Relaxed surfaces of MnMoO4 (P2/c)

Miller indices refer to the conventional cell with roughly a = 4.8 Å, b = 5.8 Å, c = 5.0 Å, beta = 90.6°. A slab's termination, or an adsorbate's site, needn't be the most stable one. Unless it was free, the lattice is the bulk crystal's, which may come from another functional.

A (010) slab with OH added as an adsorbate (1 H, 8 Mn, 8 Mo and 33 O atoms, net moment 1 μB), relaxed in r2SCAN+U with the first 16 atoms held:
50
Lattice="4.9583 0 0 0.1035 9.6057 0 0 0 24.6769" pbc="T T F"
O 4.613 1.272 6.082
O 2.858 3.545 6.084
O 4.665 6.076 6.084
O 2.909 8.349 6.083
Mn 1.23 0.008 6.624
Mn 1.282 4.811 6.623
Mo 3.737 2.408 7.115
Mo 3.787 7.213 7.115
O 2.254 1.357 7.653
O 0.262 3.459 7.653
O 2.304 6.161 7.653
O 0.311 8.263 7.653
O 4.712 1.374 8.833
O 2.761 3.443 8.835
O 4.765 6.176 8.834
O 2.813 8.244 8.835
Mo 1.254 2.417 9.323
Mo 1.313 7.199 9.325
Mn 3.71 0.008 9.993
Mn 3.762 4.807 10.042
O 1.995 1.184 10.389
O 0.52 3.627 10.413
O 2.05 5.996 10.419
O 0.568 8.426 10.398
O 4.457 1.175 11.735
O 3 3.632 11.79
O 4.533 5.999 11.8
O 3.065 8.431 11.781
Mn 1.222 0.001 12.091
Mn 1.286 4.8 12.215
Mo 3.699 2.357 12.846
Mo 3.843 7.254 12.87
O 2.167 1.362 13.259
O 0.41 8.229 13.304
O 0.258 3.401 13.357
O 2.32 6.213 13.389
O 4.647 1.291 14.479
O 2.703 3.39 14.524
O 4.86 6.127 14.526
O 2.914 8.293 14.598
Mo 1.191 2.324 15.014
Mo 1.38 7.181 15.044
Mn 3.783 4.744 15.494
Mn 3.818 9.573 15.811
O 2.073 1.101 15.954
O 0.42 8.329 16.006
O 0.384 3.474 16.071
O 2.234 6.075 16.109
O 4.254 0.758 17.324
H 0.188 0.471 17.558

A (010) slab with O added as an adsorbate (8 Mn, 8 Mo and 33 O atoms), relaxed in r2SCAN+U with the first 16 atoms held:
49
Lattice="4.9583 0 0 0.1035 9.6057 0 0 0 24.6769" pbc="T T F"
O 4.613 1.272 6.082
O 2.858 3.545 6.084
O 4.665 6.076 6.084
O 2.909 8.349 6.083
Mn 1.23 0.008 6.624
Mn 1.282 4.811 6.623
Mo 3.737 2.408 7.115
Mo 3.787 7.213 7.115
O 2.254 1.357 7.653
O 0.262 3.459 7.653
O 2.304 6.161 7.653
O 0.311 8.263 7.653
O 4.712 1.374 8.833
O 2.761 3.443 8.835
O 4.765 6.176 8.834
O 2.813 8.244 8.835
Mo 1.258 2.407 9.325
Mo 1.309 7.209 9.327
Mn 3.704 0.008 10.022
Mn 3.769 4.805 10.019
O 1.992 1.188 10.409
O 0.526 3.63 10.406
O 2.06 5.996 10.402
O 0.564 8.424 10.409
O 4.451 1.172 11.744
O 3.029 3.645 11.763
O 4.554 6.02 11.759
O 3.037 8.432 11.795
Mn 1.302 4.804 12.15
Mn 1.311 9.602 12.16
Mo 3.72 2.386 12.846
Mo 3.799 7.208 12.853
O 0.335 3.403 13.326
O 2.298 6.183 13.335
O 2.209 1.359 13.356
O 0.303 8.274 13.399
O 4.651 1.393 14.424
O 2.762 3.487 14.445
O 4.809 6.107 14.47
O 2.767 8.251 14.586
Mo 1.225 2.447 14.99
Mo 1.327 7.141 15.08
Mn 3.748 4.802 15.511
Mn 3.988 9.535 15.504
O 0.408 3.632 15.981
O 2.214 5.996 16.092
O 1.264 0.984 16.248
O 2.58 1.583 16.225
O 0.382 8.145 16.169

A (010) slab with O added as an adsorbate (8 Mn, 8 Mo and 33 O atoms, net moment 2 μB), relaxed in r2SCAN+U with the first 16 atoms held:
49
Lattice="4.9583 0 0 0.1035 9.6057 0 0 0 24.6769" pbc="T T F"
O 4.613 1.272 6.082
O 2.858 3.545 6.084
O 4.665 6.076 6.084
O 2.909 8.349 6.083
Mn 1.23 0.008 6.624
Mn 1.282 4.811 6.623
Mo 3.737 2.408 7.115
Mo 3.787 7.213 7.115
O 2.254 1.357 7.653
O 0.262 3.459 7.653
O 2.304 6.161 7.653
O 0.311 8.263 7.653
O 4.712 1.374 8.833
O 2.761 3.443 8.835
O 4.765 6.176 8.834
O 2.813 8.244 8.835
Mo 1.252 2.422 9.323
Mo 1.315 7.196 9.323
Mn 3.711 0.007 9.986
Mn 3.763 4.809 10.052
O 1.995 1.186 10.389
O 0.516 3.623 10.418
O 2.051 5.995 10.419
O 0.572 8.433 10.389
O 4.445 1.179 11.764
O 2.983 3.625 11.8
O 4.542 5.994 11.799
O 3.08 8.441 11.763
Mn 1.232 0.007 12.062
Mn 1.284 4.809 12.241
Mo 3.657 2.346 12.862
Mo 3.868 7.273 12.861
O 2.124 1.378 13.263
O 0.444 8.241 13.26
O 0.223 3.389 13.38
O 2.344 6.231 13.38
O 2.646 3.46 14.525
O 4.878 6.162 14.526
O 4.553 1.299 14.573
O 2.974 8.32 14.571
Mo 1.154 2.406 15.026
Mo 1.412 7.215 15.025
Mn 3.762 4.811 15.506
Mn 3.71 0.006 15.803
O 2.052 1.2 15.921
O 0.52 8.428 15.915
O 0.317 3.504 16.119
O 2.247 6.117 16.118
O 3.81 9.6 17.387

A (010) slab with O2H added as an adsorbate (1 H, 8 Mn, 8 Mo and 34 O atoms, net moment 1 μB), relaxed in r2SCAN+U with the first 16 atoms held:
51
Lattice="4.9583 0 0 0.1035 9.6057 0 0 0 24.6769" pbc="T T F"
O 4.613 1.272 6.082
O 2.858 3.545 6.084
O 4.665 6.076 6.084
O 2.909 8.349 6.083
Mn 1.23 0.008 6.624
Mn 1.282 4.811 6.623
Mo 3.737 2.408 7.115
Mo 3.787 7.213 7.115
O 2.254 1.357 7.653
O 0.262 3.459 7.653
O 2.304 6.161 7.653
O 0.311 8.263 7.653
O 4.712 1.374 8.833
O 2.761 3.443 8.835
O 4.765 6.176 8.834
O 2.813 8.244 8.835
Mo 1.255 2.417 9.325
Mo 1.313 7.202 9.325
Mn 3.712 0.007 10.003
Mn 3.764 4.812 10.044
O 1.999 1.189 10.395
O 0.514 3.622 10.414
O 2.05 5.991 10.41
O 0.569 8.431 10.392
O 3.064 8.434 11.743
O 4.459 1.181 11.786
O 2.985 3.613 11.786
O 4.532 5.984 11.795
Mn 1.235 0.007 12.097
Mn 1.28 4.809 12.205
Mo 3.829 7.258 12.849
Mo 3.684 2.373 12.866
O 2.162 1.378 13.303
O 0.398 8.244 13.281
O 0.239 3.407 13.381
O 2.315 6.201 13.354
O 2.68 3.466 14.512
O 4.84 6.194 14.535
O 2.888 8.292 14.497
O 4.641 1.304 14.597
Mo 1.196 2.401 15.043
Mo 1.392 7.237 15.024
Mn 3.771 4.818 15.495
Mn 3.703 0.01 15.814
O 2.167 1.28 16.012
O 0.526 8.453 16.011
O 0.349 3.521 16.103
O 2.21 6.089 16.068
O 3.277 8.681 17.327
H 1.452 8.879 17.624
O 2.248 9.204 18.098

A (010) slab with O2H added as an adsorbate (1 H, 8 Mn, 8 Mo and 34 O atoms, net moment 1 μB), relaxed in r2SCAN+U with the first 16 atoms held:
51
Lattice="4.9583 0 0 0.1035 9.6057 0 0 0 24.6769" pbc="T T F"
O 4.613 1.272 6.082
O 2.858 3.545 6.084
O 4.665 6.076 6.084
O 2.909 8.349 6.083
Mn 1.23 0.008 6.624
Mn 1.282 4.811 6.623
Mo 3.737 2.408 7.115
Mo 3.787 7.213 7.115
O 2.254 1.357 7.653
O 0.262 3.459 7.653
O 2.304 6.161 7.653
O 0.311 8.263 7.653
O 4.712 1.374 8.833
O 2.761 3.443 8.835
O 4.765 6.176 8.834
O 2.813 8.244 8.835
Mo 1.252 2.42 9.324
Mo 1.314 7.197 9.324
Mn 3.71 0.007 9.995
Mn 3.763 4.808 10.049
O 1.995 1.186 10.388
O 0.513 3.627 10.411
O 2.06 5.998 10.414
O 0.572 8.428 10.398
O 4.448 1.181 11.748
O 2.975 3.634 11.787
O 4.566 6.012 11.796
O 3.084 8.439 11.796
Mn 1.326 9.599 12.078
Mn 1.288 4.81 12.226
Mo 3.66 2.351 12.841
Mo 3.869 7.256 12.876
O 2.125 1.379 13.259
O 0.438 8.241 13.33
O 0.204 3.418 13.36
O 2.371 6.209 13.384
O 4.562 1.317 14.508
O 2.639 3.439 14.524
O 4.886 6.147 14.529
O 2.941 8.311 14.605
Mo 1.14 2.4 15.02
Mo 1.404 7.2 15.064
Mn 3.763 4.783 15.462
Mn 3.675 0.049 15.751
O 1.954 1.178 15.962
O 0.302 3.507 16.102
O 2.266 6.076 16.111
O 0.518 8.309 16.085
O 4.248 0.842 17.295
O 3.729 9.316 17.892
H 4.493 8.723 18.021

A (010) slab with O2H added as an adsorbate (1 H, 8 Mn, 8 Mo and 34 O atoms, net moment 1 μB), relaxed in r2SCAN+U with the first 16 atoms held:
51
Lattice="4.9583 0 0 0.1035 9.6057 0 0 0 24.6769" pbc="T T F"
O 4.613 1.272 6.082
O 2.858 3.545 6.084
O 4.665 6.076 6.084
O 2.909 8.349 6.083
Mn 1.23 0.008 6.624
Mn 1.282 4.811 6.623
Mo 3.737 2.408 7.115
Mo 3.787 7.213 7.115
O 2.254 1.357 7.653
O 0.262 3.459 7.653
O 2.304 6.161 7.653
O 0.311 8.263 7.653
O 4.712 1.374 8.833
O 2.761 3.443 8.835
O 4.765 6.176 8.834
O 2.813 8.244 8.835
Mo 1.253 2.418 9.324
Mo 1.314 7.198 9.325
Mn 3.71 0.006 9.991
Mn 3.763 4.807 10.042
O 1.992 1.184 10.391
O 0.514 3.625 10.412
O 2.059 5.998 10.415
O 0.574 8.428 10.4
O 4.443 1.179 11.743
O 2.973 3.632 11.781
O 4.566 6.012 11.789
O 3.084 8.437 11.788
Mn 1.326 9.597 12.089
Mn 1.286 4.81 12.227
Mo 3.655 2.348 12.837
Mo 3.868 7.255 12.871
O 2.124 1.376 13.267
O 0.432 8.246 13.334
O 0.201 3.413 13.355
O 2.374 6.204 13.378
O 4.55 1.325 14.509
O 2.637 3.443 14.518
O 4.888 6.148 14.524
O 2.937 8.309 14.595
Mo 1.136 2.418 15.021
Mo 1.41 7.194 15.067
Mn 3.761 4.789 15.46
Mn 3.668 0.069 15.725
O 1.924 1.194 15.977
O 0.297 3.527 16.102
O 2.272 6.064 16.111
O 0.54 8.291 16.106
O 4.234 0.841 17.285
O 3.713 9.289 17.828
H 4.476 8.685 17.918

A (010) slab with O2H added as an adsorbate (1 H, 8 Mn, 8 Mo and 34 O atoms, net moment 1 μB), relaxed in r2SCAN+U with the first 16 atoms held:
51
Lattice="4.9583 0 0 0.1035 9.6057 0 0 0 24.6769" pbc="T T F"
O 4.613 1.272 6.082
O 2.858 3.545 6.084
O 4.665 6.076 6.084
O 2.909 8.349 6.083
Mn 1.23 0.008 6.624
Mn 1.282 4.811 6.623
Mo 3.737 2.408 7.115
Mo 3.787 7.213 7.115
O 2.254 1.357 7.653
O 0.262 3.459 7.653
O 2.304 6.161 7.653
O 0.311 8.263 7.653
O 4.712 1.374 8.833
O 2.761 3.443 8.835
O 4.765 6.176 8.834
O 2.813 8.244 8.835
Mo 1.254 2.416 9.324
Mo 1.312 7.201 9.325
Mn 3.71 0.007 9.997
Mn 3.761 4.808 10.037
O 1.995 1.186 10.394
O 0.518 3.626 10.411
O 2.05 5.995 10.416
O 0.57 8.428 10.397
O 4.457 1.177 11.742
O 2.995 3.629 11.791
O 4.535 6.001 11.785
O 3.066 8.434 11.782
Mn 1.227 0.002 12.101
Mn 1.285 4.805 12.206
Mo 3.698 2.36 12.848
Mo 3.842 7.247 12.865
O 2.171 1.365 13.283
O 0.405 8.235 13.303
O 0.257 3.407 13.35
O 2.322 6.206 13.376
O 4.646 1.312 14.492
O 2.698 3.407 14.528
O 4.851 6.137 14.508
O 2.896 8.293 14.592
Mo 1.186 2.359 15.02
Mo 1.378 7.192 15.039
Mn 3.767 4.779 15.494
Mn 3.837 9.589 15.803
O 2.05 1.149 16.011
O 0.417 8.321 16.011
O 0.371 3.512 16.064
O 2.224 6.074 16.102
O 4.253 0.909 17.329
H 1.114 0.724 17.678
O 0.308 0.393 18.126

A (010) slab (8 Mn, 8 Mo and 32 O atoms), relaxed in r2SCAN+U with the first 16 atoms held:
48
Lattice="4.9583 0 0 0.1035 9.6057 0 0 0 24.6769" pbc="T T F"
O 4.613 1.272 6.082
O 2.858 3.545 6.084
O 4.665 6.076 6.084
O 2.909 8.349 6.083
Mn 1.23 0.008 6.624
Mn 1.282 4.811 6.623
Mo 3.737 2.408 7.115
Mo 3.787 7.213 7.115
O 2.254 1.357 7.653
O 0.262 3.459 7.653
O 2.304 6.161 7.653
O 0.311 8.263 7.653
O 4.712 1.374 8.833
O 2.761 3.443 8.835
O 4.765 6.176 8.834
O 2.813 8.244 8.835
Mo 1.257 2.408 9.325
Mo 1.309 7.21 9.325
Mn 3.711 0.006 10.014
Mn 3.763 4.81 10.015
O 1.998 1.189 10.404
O 0.517 3.625 10.406
O 2.05 5.994 10.406
O 0.569 8.429 10.404
O 4.479 1.19 11.768
O 2.997 3.625 11.768
O 4.529 5.994 11.768
O 3.048 8.429 11.77
Mn 1.231 0.005 12.161
Mn 1.284 4.809 12.159
Mo 3.736 2.406 12.848
Mo 3.788 7.21 12.849
O 2.235 1.373 13.34
O 0.282 3.441 13.339
O 2.285 6.176 13.34
O 0.332 8.245 13.341
O 4.732 1.359 14.521
O 2.737 3.461 14.518
O 4.782 6.161 14.52
O 2.79 8.262 14.522
Mo 1.255 2.412 15.058
Mo 1.307 7.213 15.059
Mn 3.758 4.812 15.549
Mn 3.707 0.009 15.551
O 2.133 1.277 16.091
O 0.377 3.548 16.089
O 2.183 6.074 16.09
O 0.428 8.347 16.092
